Relaxed surfaces of K3DySc2O6 (P63/mcm)

Miller indices refer to the conventional cell with roughly a = 5.7 Å, c = 12.3 Å. A slab's termination, or an adsorbate's site, needn't be the most stable one. Unless it was free, the lattice is the bulk crystal's, which may come from another functional.

A (10-10) slab (10 Dy, 30 K, 60 O and 20 Sc atoms), relaxed in r2SCAN with the first 40 atoms held:
120
Lattice="5.7045 0 0 0 12.3045 0 0 0 38.7637" pbc="T T F"
Sc 2.852 0 16.088
K 0.957 3.076 16.1
Sc 2.852 6.152 16.088
K 4.747 9.228 16.1
O 4.711 1.104 16.163
O 4.711 5.048 16.163
O 0.994 7.256 16.163
O 0.994 11.201 16.163
Sc 0 0 17.735
O 1.858 1.104 17.66
K 3.81 3.076 17.724
O 1.858 5.048 17.66
Sc 0 6.152 17.735
O 3.846 7.256 17.66
K 1.895 9.228 17.724
O 3.846 11.201 17.66
Dy 2.852 0 19.382
O 4.84 1.104 19.382
K 0.937 3.076 19.382
O 4.84 5.048 19.382
Dy 2.852 6.152 19.382
O 0.865 7.256 19.382
K 4.767 9.228 19.382
O 0.865 11.201 19.382
Sc 0 0 21.029
K 3.81 3.076 21.04
Sc 0 6.152 21.029
K 1.895 9.228 21.04
O 1.858 1.104 21.103
O 1.858 5.048 21.103
O 3.846 7.256 21.103
O 3.846 11.201 21.103
O 4.711 1.104 22.601
O 4.711 5.048 22.601
O 0.994 7.256 22.601
O 0.994 11.201 22.601
Sc 2.852 0 22.675
K 0.957 3.076 22.664
Sc 2.852 6.152 22.675
K 4.747 9.228 22.664
K 2.876 3.076 6.844
K 2.828 9.228 6.844
O 1.631 1.075 7.807
O 1.631 5.077 7.807
O 4.073 7.227 7.807
O 4.073 11.23 7.807
Sc 0 0 8.189
Sc 0 6.152 8.189
Dy 2.852 0 9.394
K 0.858 3.076 9.431
Dy 2.852 6.152 9.394
K 4.847 9.228 9.431
O 4.81 1.119 9.556
O 4.81 5.033 9.556
O 0.894 7.272 9.556
O 0.894 11.185 9.556
K 3.769 3.076 11.068
K 1.935 9.228 11.068
Sc 0 0 11.247
O 1.862 1.088 11.209
O 1.862 5.064 11.209
Sc 0 6.152 11.247
O 3.843 7.241 11.209
O 3.843 11.216 11.209
O 4.72 1.115 12.731
O 4.72 5.037 12.731
O 0.984 7.268 12.731
O 0.984 11.189 12.731
Sc 2.852 0 12.766
K 0.963 3.076 12.756
Sc 2.852 6.152 12.766
K 4.742 9.228 12.756
O 1.985 1.109 14.44
K 3.789 3.076 14.418
O 1.985 5.043 14.44
O 3.72 7.262 14.44
K 1.916 9.228 14.418
O 3.72 11.195 14.44
Dy 0 0 14.466
Dy 0 6.152 14.466
Dy 0 0 24.298
O 1.985 1.109 24.324
K 3.789 3.076 24.345
O 1.985 5.043 24.324
Dy 0 6.152 24.298
O 3.72 7.262 24.324
K 1.916 9.228 24.345
O 3.72 11.195 24.324
Sc 2.852 0 25.998
O 4.72 1.115 26.033
K 0.963 3.076 26.008
O 4.72 5.037 26.033
Sc 2.852 6.152 25.998
O 0.984 7.268 26.033
K 4.742 9.228 26.008
O 0.984 11.189 26.033
Sc 0 0 27.517
Sc 0 6.152 27.517
O 1.862 1.088 27.555
O 1.862 5.064 27.555
O 3.843 7.241 27.555
O 3.843 11.216 27.555
K 3.769 3.076 27.695
K 1.935 9.228 27.695
O 4.81 1.119 29.208
O 4.81 5.033 29.208
O 0.894 7.272 29.208
O 0.894 11.185 29.208
K 0.858 3.076 29.333
K 4.847 9.228 29.333
Dy 2.852 0 29.37
Dy 2.852 6.152 29.37
Sc 0 0 30.574
Sc 0 6.152 30.574
O 1.631 1.075 30.957
O 1.631 5.077 30.957
O 4.073 7.227 30.957
O 4.073 11.23 30.957
K 2.876 3.076 31.92
K 2.828 9.228 31.92
